Relaxed surfaces of Li2PaCl6 (P-31c)

Miller indices refer to the conventional cell with roughly a = 6.4 Å, c = 11.9 Å. A slab's termination, or an adsorbate's site, needn't be the most stable one. Unless it was free, the lattice is the bulk crystal's, which may come from another functional.

A (0001) slab (24 Cl, 8 Li and 4 Pa atoms, net moment 4 μB), relaxed in r2SCAN+rVV10 with the first 14 atoms held:
36
Lattice="6.4765 0 0 0 11.2177 0 0 0 27.2231" pbc="T T F"
Cl 1.033 1.912 12.151
Cl 4.377 3.759 12.151
Cl 1.066 5.548 12.151
Cl 4.271 7.52 12.151
Cl 1.139 9.367 12.151
Cl 4.305 11.156 12.151
Li 0 0 13.612
Li 3.238 5.609 13.612
Cl 2.172 0.061 15.072
Cl 5.337 1.85 15.072
Cl 2.205 3.697 15.072
Cl 5.41 5.67 15.072
Cl 2.099 7.459 15.072
Cl 5.444 9.306 15.072
Cl 5.477 1.855 9.224
Cl 2.085 3.687 9.162
Cl 5.47 5.513 9.165
Cl 2.147 7.602 9.193
Cl 5.32 9.392 9.242
Cl 2.152 11.168 9.253
Li 0.004 11.165 10.389
Pa 3.247 1.929 10.641
Li 0.035 3.803 10.563
Pa 6.463 7.412 10.62
Li 3.215 9.261 10.642
Pa 6.468 3.68 16.582
Li 0.024 7.566 16.581
Pa 3.252 9.415 16.603
Li 3.203 1.805 16.66
Li 3.234 5.661 16.834
Cl 4.238 3.754 17.999
Cl 1.087 5.659 17.97
Cl 4.395 7.434 17.981
Cl 1.092 9.225 18.03
Cl 4.244 0.096 18.058
Cl 1.153 1.922 18.061

A (0001) slab with CO added as an adsorbate (1 C, 24 Cl, 8 Li, 1 O and 4 Pa atoms, net moment 4 μB), relaxed in r2SCAN+rVV10 with the first 19 atoms held:
38
Lattice="6.4765 0 0 0 11.2177 0 0 0 27.2231" pbc="T T F"
Cl 2.085 3.687 7.912
Cl 5.47 5.513 7.915
Cl 2.147 7.602 7.943
Cl 5.477 1.855 7.974
Cl 5.32 9.392 7.992
Cl 2.152 11.168 8.003
Li 0.004 11.165 9.139
Li 0.035 3.803 9.313
Pa 3.247 1.929 9.391
Pa 6.463 7.412 9.37
Li 3.215 9.261 9.392
Cl 1.033 1.912 10.901
Cl 4.377 3.759 10.901
Cl 1.066 5.548 10.901
Cl 4.271 7.52 10.901
Cl 1.139 9.367 10.901
Cl 4.305 11.156 10.901
Li 0 0 12.362
Li 3.238 5.609 12.362
Cl 2.131 0.095 13.795
Cl 5.317 1.826 13.798
Cl 5.459 9.322 13.819
Cl 2.252 3.73 13.85
Cl 5.383 5.667 13.878
Cl 2.14 7.409 13.869
Li 3.192 1.812 15.349
Pa 0.011 3.682 15.256
Li 0.045 7.549 15.274
Pa 3.229 9.408 15.287
Cl 4.217 0.08 16.763
Cl 1.165 1.949 16.79
Cl 4.325 3.605 16.846
Cl 4.469 7.581 16.842
Cl 1.116 9.202 16.789
Cl 0.926 5.647 16.852
Li 3.236 5.643 17.182
C 3.221 5.676 19.438
O 3.206 5.707 20.56

A (0001) slab with CO added as an adsorbate (1 C, 24 Cl, 8 Li, 1 O and 4 Pa atoms, net moment 4 μB), relaxed in r2SCAN+rVV10 with the first 19 atoms held:
38
Lattice="6.4765 0 0 0 11.2177 0 0 0 27.2231" pbc="T T F"
Cl 2.085 3.687 7.912
Cl 5.47 5.513 7.915
Cl 2.147 7.602 7.943
Cl 5.477 1.855 7.974
Cl 5.32 9.392 7.992
Cl 2.152 11.168 8.003
Li 0.004 11.165 9.139
Li 0.035 3.803 9.313
Pa 3.247 1.929 9.391
Pa 6.463 7.412 9.37
Li 3.215 9.261 9.392
Cl 1.033 1.912 10.901
Cl 4.377 3.759 10.901
Cl 1.066 5.548 10.901
Cl 4.271 7.52 10.901
Cl 1.139 9.367 10.901
Cl 4.305 11.156 10.901
Li 0 0 12.362
Li 3.238 5.609 12.362
Cl 2.193 0.076 13.712
Cl 5.462 9.324 13.807
Cl 5.346 1.956 13.878
Cl 2.07 3.819 13.949
Cl 2.188 7.403 13.854
Cl 5.279 5.569 14.03
Li 3.196 1.831 15.22
Li 6.472 7.565 15.321
Pa 3.252 9.45 15.314
Li 3.209 5.701 15.523
Pa 6.419 3.647 15.629
Cl 4.27 0.129 16.748
Cl 1.166 1.615 16.666
Cl 1.111 5.816 16.73
Cl 1.086 9.272 16.731
Cl 3.995 3.703 16.768
Cl 4.377 7.512 16.761
C 6.456 3.66 18.42
O 0.018 3.607 19.542

A (0001) slab with CO added as an adsorbate (1 C, 24 Cl, 8 Li, 1 O and 4 Pa atoms, net moment 4 μB), relaxed in r2SCAN+rVV10 with the first 19 atoms held:
38
Lattice="6.4765 0 0 0 11.2177 0 0 0 27.2231" pbc="T T F"
Cl 2.085 3.687 7.912
Cl 5.47 5.513 7.915
Cl 2.147 7.602 7.943
Cl 5.477 1.855 7.974
Cl 5.32 9.392 7.992
Cl 2.152 11.168 8.003
Li 0.004 11.165 9.139
Li 0.035 3.803 9.313
Pa 3.247 1.929 9.391
Pa 6.463 7.412 9.37
Li 3.215 9.261 9.392
Cl 1.033 1.912 10.901
Cl 4.377 3.759 10.901
Cl 1.066 5.548 10.901
Cl 4.271 7.52 10.901
Cl 1.139 9.367 10.901
Cl 4.305 11.156 10.901
Li 0 0 12.362
Li 3.238 5.609 12.362
Cl 2.156 0.103 13.81
Cl 5.328 1.845 13.817
Cl 5.458 9.318 13.834
Cl 2.244 3.792 13.894
Cl 5.307 5.638 13.92
Cl 2.178 7.371 13.915
Pa 3.252 9.44 15.346
Li 3.221 1.828 15.408
Pa 6.467 3.661 15.361
Li 0.016 7.558 15.386
Li 3.246 5.667 15.641
Cl 4.253 0.108 16.805
Cl 1.171 1.894 16.813
Cl 4.262 3.73 16.809
Cl 1.06 5.644 16.768
Cl 4.392 7.493 16.778
Cl 1.098 9.243 16.781
C 1.095 3.815 19.773
O 2.213 3.868 19.905

A (0001) slab (24 Cl, 8 Li and 4 Pa atoms, net moment 4 μB), relaxed in r2SCAN+rVV10 with the first 19 atoms held:
36
Lattice="6.4765 0 0 0 11.2177 0 0 0 27.2231" pbc="T T F"
Cl 2.085 3.687 7.912
Cl 5.47 5.513 7.915
Cl 2.147 7.602 7.943
Cl 5.477 1.855 7.974
Cl 5.32 9.392 7.992
Cl 2.152 11.168 8.003
Li 0.004 11.165 9.139
Li 0.035 3.803 9.313
Pa 3.247 1.929 9.391
Pa 6.463 7.412 9.37
Li 3.215 9.261 9.392
Cl 1.033 1.912 10.901
Cl 4.377 3.759 10.901
Cl 1.066 5.548 10.901
Cl 4.271 7.52 10.901
Cl 1.139 9.367 10.901
Cl 4.305 11.156 10.901
Li 0 0 12.362
Li 3.238 5.609 12.362
Cl 2.153 0.104 13.814
Cl 5.327 1.841 13.82
Cl 5.454 9.316 13.837
Cl 2.245 3.787 13.897
Cl 5.31 5.636 13.925
Cl 2.174 7.37 13.921
Pa 3.249 9.439 15.348
Li 3.214 1.825 15.423
Pa 6.469 3.657 15.36
Li 0.016 7.554 15.4
Li 3.242 5.666 15.651
Cl 4.252 0.106 16.809
Cl 1.165 1.898 16.825
Cl 4.262 3.726 16.81
Cl 1.056 5.636 16.777
Cl 4.389 7.494 16.784
Cl 1.095 9.247 16.784
